Relaxed structures: Pnma PtSi(101) on Pm-3m SrTiO3(110)

3 cells of PtSi(101) on 4 of SrTiO3(110), with [10-1] along [001]; the film is strained by +2.0% and −4.4% in the plane and +0.7% along its normal. The learned potential PET-MAD placed the film on the substrate, for up to three pairs of terminations. DFT then relaxed up to 6 Å on each side of the interface, with the rest of the substrate held and the rest of the film rigid, and the same atoms of each slab alone.

The interface (84 O, 36 Pt, 36 Si, 28 Sr and 28 Ti atoms), relaxed in r2SCAN+rVV10:
212
Lattice="7.804 0 0 0 11.0365 0 0 0 44.8" pbc="T T F"
O 1.954 4.438 6.576
O 5.856 4.438 6.576
O 1.954 9.956 6.576
O 5.856 9.956 6.576
O 0.002 2.602 7.481
O 3.904 2.602 7.481
O 0.002 8.12 7.481
O 3.904 8.12 7.481
Ti 1.952 3.034 7.604
Ti 5.854 3.034 7.604
Ti 1.952 8.552 7.604
Ti 5.854 8.552 7.604
Sr 0.002 0.075 7.658
Sr 3.904 0.075 7.658
Sr 0.002 5.593 7.658
Sr 3.904 5.593 7.658
O 1.952 1.203 8.895
O 5.854 1.203 8.895
O 1.952 6.721 8.895
O 5.854 6.721 8.895
O 1.951 3.964 9.155
O 5.853 3.964 9.155
O 1.951 9.482 9.155
O 5.853 9.482 9.155
Ti 1.953 0.065 10.382
Ti 5.855 0.065 10.382
Sr 0.001 2.793 10.428
Sr 3.903 2.793 10.428
O 0 5.502 10.39
O 3.902 5.502 10.39
Ti 1.953 5.583 10.382
Ti 5.855 5.583 10.382
Sr 0.001 8.312 10.428
Sr 3.903 8.312 10.428
O 0 11.02 10.39
O 3.902 11.02 10.39
O 1.951 1.38 11.774
O 5.853 1.38 11.774
O 1.951 4.139 11.774
O 5.853 4.139 11.774
O 1.951 6.898 11.774
O 5.853 6.898 11.774
O 1.951 9.657 11.774
O 5.853 9.657 11.774
Sr 0 0 13.154
Sr 3.902 0 13.154
O 0 2.759 13.154
Ti 1.951 2.759 13.154
O 3.902 2.759 13.154
Ti 5.853 2.759 13.154
Sr 0 5.518 13.154
Sr 3.902 5.518 13.154
O 0 8.277 13.154
Ti 1.951 8.277 13.154
O 3.902 8.277 13.154
Ti 5.853 8.277 13.154
O 1.951 1.38 14.534
O 5.853 1.38 14.534
O 1.951 4.139 14.534
O 5.853 4.139 14.534
O 1.951 6.898 14.534
O 5.853 6.898 14.534
O 1.951 9.657 14.534
O 5.853 9.657 14.534
O 0 0 15.913
Ti 1.951 0 15.913
O 3.902 0 15.913
Ti 5.853 0 15.913
Sr 0 2.759 15.913
Sr 3.902 2.759 15.913
O 0 5.518 15.913
Ti 1.951 5.518 15.913
O 3.902 5.518 15.913
Ti 5.853 5.518 15.913
Sr 0 8.277 15.913
Sr 3.902 8.277 15.913
O 1.951 1.38 17.293
O 5.853 1.38 17.293
O 1.951 4.139 17.293
O 5.853 4.139 17.293
O 1.951 6.898 17.293
O 5.853 6.898 17.293
O 1.951 9.657 17.293
O 5.853 9.657 17.293
Sr 0 0 18.672
Sr 3.902 0 18.672
O 0 2.759 18.672
Ti 1.951 2.759 18.672
O 3.902 2.759 18.672
Ti 5.853 2.759 18.672
Sr 0 5.518 18.672
Sr 3.902 5.518 18.672
O 0 8.277 18.672
Ti 1.951 8.277 18.672
O 3.902 8.277 18.672
Ti 5.853 8.277 18.672
O 1.979 4.203 19.973
O 5.828 4.186 20.025
O 1.966 9.685 20
O 5.83 9.697 19.98
O 1.948 1.43 20.134
O 5.842 1.429 20.14
O 1.94 6.94 20.141
O 5.857 6.944 20.152
Sr 3.868 8.294 21.316
Sr 7.802 8.27 21.328
Ti 5.866 0.04 21.442
Ti 1.926 0.052 21.437
Sr 3.885 2.751 21.414
Ti 5.835 5.518 21.434
O 7.799 5.462 21.421
O 7.793 10.982 21.376
Sr 7.787 2.748 21.469
Ti 1.913 5.471 21.459
O 3.907 5.557 21.486
O 3.894 11.009 21.471
O 1.98 3.88 22.567
O 5.863 9.399 22.586
O 5.79 3.953 22.693
O 1.901 9.431 22.661
O 1.879 1.106 22.973
O 5.902 1.107 23.011
O 1.894 6.648 23.056
O 5.931 6.657 23.061
Ti 1.877 8.299 24.023
Ti 5.802 8.329 23.997
Sr 3.883 0.024 24.129
O 3.924 8.14 24.058
O 3.872 2.543 24.152
O 7.764 2.701 24.166
Ti 5.79 2.909 24.178
Ti 1.907 2.95 24.223
Sr 3.902 5.539 24.238
O 0.011 8.172 24.238
Sr 0.075 0.065 24.374
Sr 7.703 5.508 24.51
O 1.944 4.417 25.113
O 5.896 9.903 25.189
O 5.671 4.205 25.396
O 2.094 9.716 25.359
Si 5.987 9.574 26.826
Si 2.572 9.618 26.96
Si 2.974 2.18 27.218
Pt 0.586 2.171 27.432
Pt 4.276 7.973 27.364
Pt 4.24 0.165 27.529
Pt 4.497 4.093 27.47
Si 2.921 5.976 27.515
Pt 0.515 5.939 27.645
Pt 0.324 9.66 27.784
Si 5.953 6.193 27.956
Si 6.03 2.125 28.106
Si 0.313 3.999 28.915
Si 0.276 0.535 29.04
Si 0.241 7.742 29.069
Si 3.512 4.075 29.573
Si 3.489 7.797 29.591
Si 3.467 0.402 29.729
Pt 5.89 4.055 29.914
Pt 5.836 0.484 29.965
Pt 1.978 2.277 29.951
Pt 2.031 5.926 29.969
Pt 5.805 7.664 30.019
Pt 1.977 9.596 30.004
Pt 0.311 0.44 31.522
Pt 0.325 4.095 31.497
Pt 0.326 7.746 31.536
Pt 4.19 2.269 31.557
Si 6.551 2.272 31.624
Pt 4.209 5.88 31.572
Si 6.562 5.913 31.622
Pt 4.229 9.619 31.555
Si 6.577 9.604 31.594
Si 1.911 2.231 32.389
Si 1.911 5.909 32.389
Si 1.911 9.588 32.389
Si 3.949 0.412 33.119
Si 3.949 4.09 33.119
Si 3.949 7.769 33.119
Si 7.109 0.406 33.838
Si 7.109 4.085 33.838
Si 7.109 7.764 33.838
Pt 1.665 0.393 33.963
Pt 5.56 2.251 34.009
Pt 1.665 4.072 33.963
Pt 5.56 5.93 34.009
Pt 1.665 7.751 33.963
Pt 5.56 9.609 34.009
Pt 3.949 0.41 35.534
Pt 0.09 2.239 35.528
Pt 3.949 4.089 35.534
Pt 0.09 5.917 35.528
Pt 3.949 7.767 35.534
Pt 0.09 9.596 35.528
Si 2.464 2.247 35.846
Si 2.464 5.926 35.846
Si 2.464 9.605 35.846
Si 5.644 2.241 36.513
Si 5.644 5.92 36.513
Si 5.644 9.598 36.513
Si 7.745 0.403 37.322
Si 7.745 4.082 37.322
Si 7.745 7.761 37.322
Pt 5.446 0.4 37.954
Pt 1.562 2.247 37.993
Pt 5.446 4.079 37.954
Pt 1.562 5.926 37.993
Pt 5.446 7.758 37.954
Pt 1.562 9.604 37.993
Si 3.07 0.409 38.148
Si 3.07 4.088 38.148
Si 3.07 7.766 38.148

The strained slab of Pnma PtSi(101) alone (36 Pt and 36 Si atoms), relaxed in r2SCAN+rVV10:
72
Lattice="7.804 0 0 0 11.0365 0 0 0 24" pbc="T T F"
Si 2.782 2.277 6.474
Si 2.777 5.958 6.463
Si 2.777 9.633 6.462
Pt 4.234 0.429 6.688
Pt 4.234 4.118 6.688
Pt 4.232 7.792 6.687
Pt 0.434 5.971 6.849
Pt 0.434 9.648 6.849
Pt 0.435 2.291 6.852
Si 5.921 2.293 7.456
Si 5.921 5.97 7.458
Si 5.922 9.651 7.459
Si 0.163 0.45 8.249
Si 0.163 4.132 8.249
Si 0.163 7.809 8.25
Si 3.37 0.445 8.863
Si 3.37 4.126 8.862
Si 3.368 7.804 8.862
Pt 5.705 0.462 9.224
Pt 1.914 2.284 9.231
Pt 5.705 4.138 9.225
Pt 1.911 5.963 9.232
Pt 5.704 7.818 9.222
Pt 1.911 9.642 9.232
Pt 0.253 0.447 10.749
Pt 0.253 4.125 10.749
Pt 0.252 7.804 10.749
Pt 4.149 2.302 10.814
Pt 4.149 5.981 10.813
Pt 4.149 9.66 10.813
Si 6.508 2.289 10.919
Si 6.508 5.968 10.919
Si 6.508 9.647 10.918
Si 1.846 2.281 11.643
Si 1.846 5.96 11.643
Si 1.846 9.639 11.643
Si 3.885 0.462 12.373
Si 3.885 4.141 12.373
Si 3.885 7.82 12.373
Si 7.045 0.457 13.092
Si 7.045 4.136 13.092
Si 7.045 7.814 13.092
Pt 1.6 0.444 13.216
Pt 1.6 4.123 13.216
Pt 1.6 7.802 13.216
Pt 5.495 2.302 13.263
Pt 5.495 5.981 13.263
Pt 5.495 9.659 13.263
Pt 3.884 0.46 14.788
Pt 0.026 2.289 14.781
Pt 3.884 4.139 14.788
Pt 0.026 5.968 14.781
Pt 3.884 7.818 14.788
Pt 0.026 9.647 14.781
Si 2.4 2.298 15.099
Si 2.4 5.976 15.099
Si 2.4 9.655 15.099
Si 5.58 2.291 15.767
Si 5.58 5.97 15.767
Si 5.58 9.649 15.767
Si 7.68 0.453 16.575
Si 7.68 4.132 16.575
Si 7.68 7.811 16.575
Pt 5.381 0.451 17.208
Pt 1.497 2.297 17.247
Pt 5.381 4.13 17.208
Pt 1.497 5.976 17.247
Pt 5.381 7.808 17.208
Pt 1.497 9.655 17.247
Si 3.005 0.459 17.401
Si 3.005 4.138 17.401
Si 3.005 7.817 17.401
